Relaxed surfaces of CaSe (R-3m)

Miller indices refer to the conventional cell with roughly a = 4.2 Å, c = 31.8 Å. A slab's termination, or an adsorbate's site, needn't be the most stable one. Unless it was free, the lattice is the bulk crystal's, which may come from another functional.

A (01-12) slab (12 Ca and 12 Se atoms), relaxed in r2SCAN:
24
Lattice="4.1504 0 0 0 10.8704 0 0 0 28.6632" pbc="T T F"
Se 0 2.252 7.696
Ca 2.075 0.344 8.329
Ca 2.075 3.636 9.102
Se 0 9.237 9.053
Ca 2.075 7.452 9.956
Se 0 5.369 10.477
Se 2.075 1.535 11.129
Ca 0 10.422 11.779
Ca 0 3.044 12.579
Se 2.075 8.492 12.626
Ca 0 6.532 13.336
Se 2.075 4.547 14.091
Se 0 0.777 14.573
Ca 2.075 9.662 15.327
Se 0 7.702 16.037
Ca 2.075 2.281 16.084
Ca 2.075 5.773 16.884
Se 0 3.789 17.534
Se 2.075 10.825 18.186
Ca 0 8.742 18.707
Ca 0 1.688 19.562
Se 2.075 6.957 19.61
Ca 0 4.98 20.335
Se 2.075 3.072 20.967

A (01-15) slab (30 Ca and 30 Se atoms), relaxed in r2SCAN:
60
Lattice="8.3008 0 0 2.0752 12.1782 0 0 0 30.667" pbc="T T F"
Ca 6.221 1.445 7.987
Se 4.151 10.946 8.755
Se 8.3 11.009 8.755
Se 4.136 6.819 9.023
Se 8.314 6.869 9.017
Ca 2.124 8.921 8.981
Ca 6.175 8.919 8.982
Se 8.253 2.734 9.347
Ca 2.069 4.758 9.332
Se 4.198 2.735 9.352
Ca 6.235 4.888 9.45
Ca 2.18 12.044 10.583
Ca 6.121 12.042 10.586
Se 2.074 9.326 11.889
Se 6.227 9.318 11.888
Ca 4.137 7.187 12.004
Ca 8.314 7.196 11.999
Se 2.073 5.079 12.212
Se 6.228 5.119 12.275
Ca 4.173 3 12.386
Ca 8.278 2.999 12.388
Se 2.075 0.887 12.538
Se 6.226 0.858 12.511
Ca 4.149 10.299 13.782
Ca 8.302 10.317 13.761
Se 4.148 7.565 14.987
Se 8.303 7.568 14.987
Ca 2.073 5.425 15.16
Ca 6.228 5.428 15.172
Se 4.15 3.338 15.334
Se 8.301 3.338 15.334
Ca 2.073 1.248 15.495
Ca 6.228 1.251 15.507
Se 2.073 11.286 15.68
Se 6.228 11.288 15.68
Ca 2.074 8.537 16.906
Ca 6.227 8.554 16.885
Se 6.226 5.789 18.129
Se 2.075 5.818 18.156
Ca 4.128 3.675 18.281
Ca 8.323 3.677 18.279
Se 2.073 1.556 18.392
Se 6.228 1.597 18.455
Ca 2.062 11.658 18.668
Ca 6.239 11.667 18.663
Se 4.149 9.535 18.779
Se 8.302 9.528 18.778
Ca 4.255 6.812 20.081
Ca 8.196 6.809 20.084
Ca 2.066 1.788 21.217
Ca 6.232 1.918 21.335
Se 4.103 3.941 21.315
Se 8.349 3.942 21.32
Se 6.24 12.035 21.644
Ca 4.201 9.935 21.685
Ca 8.252 9.932 21.686
Se 2.062 11.985 21.65
Se 2.076 7.845 21.912
Se 6.225 7.908 21.912
Ca 2.08 5.231 22.68

A (01-18) slab (15 Ca and 15 Se atoms), relaxed in r2SCAN:
30
Lattice="4.1504 0 0 0 14.2931 0 0 0 26.8432" pbc="T T F"
Se 0 5.203 7.614
Ca 2.075 7.218 7.854
Se 0 9.466 7.996
Ca 0 2.399 8.297
Ca 2.075 11.51 8.372
Se 0 13.76 8.573
Se 2.075 2.834 10.205
Ca 0 5.062 10.505
Ca 2.075 14.18 10.729
Se 2.075 7.099 10.781
Ca 0 9.169 10.948
Se 2.075 11.286 11.314
Se 0 0.42 12.847
Ca 2.075 2.54 13.172
Se 0 4.652 13.422
Ca 0 11.798 13.422
Ca 2.075 6.763 13.671
Se 0 8.884 13.996
Se 2.075 12.31 15.529
Ca 0 0.135 15.895
Se 2.075 2.205 16.062
Ca 2.075 9.416 16.114
Ca 0 4.242 16.338
Se 2.075 6.47 16.638
Se 0 9.836 18.271
Ca 0 6.904 18.546
Ca 2.075 12.086 18.471
Se 0 14.131 18.847
Ca 2.075 2.085 18.989
Se 0 4.1 19.229

A (1 1 -2 18) slab (24 Ca and 24 Se atoms), relaxed in r2SCAN:
48
Lattice="7.1887 0 0 2.3962 16.354 0 0 0 24.5043" pbc="T T F"
Se 5.925 5.426 7.447
Se 3.834 -0.001 7.528
Se 8.118 10.856 7.522
Ca 4.758 2.734 7.71
Ca 6.95 8.128 7.667
Ca 7.262 13.586 7.719
Ca 1.426 0.828 8.914
Se 2.418 3.687 8.865
Se 2.43 14.581 8.936
Ca 3.672 6.36 8.955
Se 4.688 9.161 8.957
Ca 3.327 11.721 8.959
Ca 7.23 4.853 10.036
Se 1.206 7.605 10.134
Se 6.122 2.138 10.155
Ca 7.087 10.387 10.245
Se 5.894 13.083 10.225
Ca 7.249 15.848 10.256
Ca 3.645 3.222 11.517
Se 2.428 0.525 11.588
Se 4.832 5.972 11.567
Ca 3.575 8.73 11.642
Ca 3.544 14.175 11.636
Se 2.328 11.438 11.675
Se 1.266 4.445 12.829
Ca 7.239 1.708 12.868
Ca 7.208 7.153 12.863
Se 5.951 9.911 12.937
Se 8.355 15.358 12.917
Ca 7.138 12.661 12.987
Ca 3.534 0.035 14.249
Se 4.889 2.8 14.28
Ca 3.696 5.496 14.26
Se 4.661 13.745 14.349
Se 2.388 8.278 14.37
Ca 3.553 11.03 14.469
Ca 7.456 4.162 15.545
Se 6.095 6.722 15.547
Ca 7.111 9.523 15.55
Se 1.165 1.302 15.568
Se 8.365 12.196 15.639
Ca 9.357 15.055 15.59
Ca 3.521 2.297 16.786
Ca 3.833 7.755 16.837
Ca 6.025 13.149 16.794
Se 2.665 5.027 16.982
Se 6.949 15.884 16.977
Se 4.858 10.457 17.057
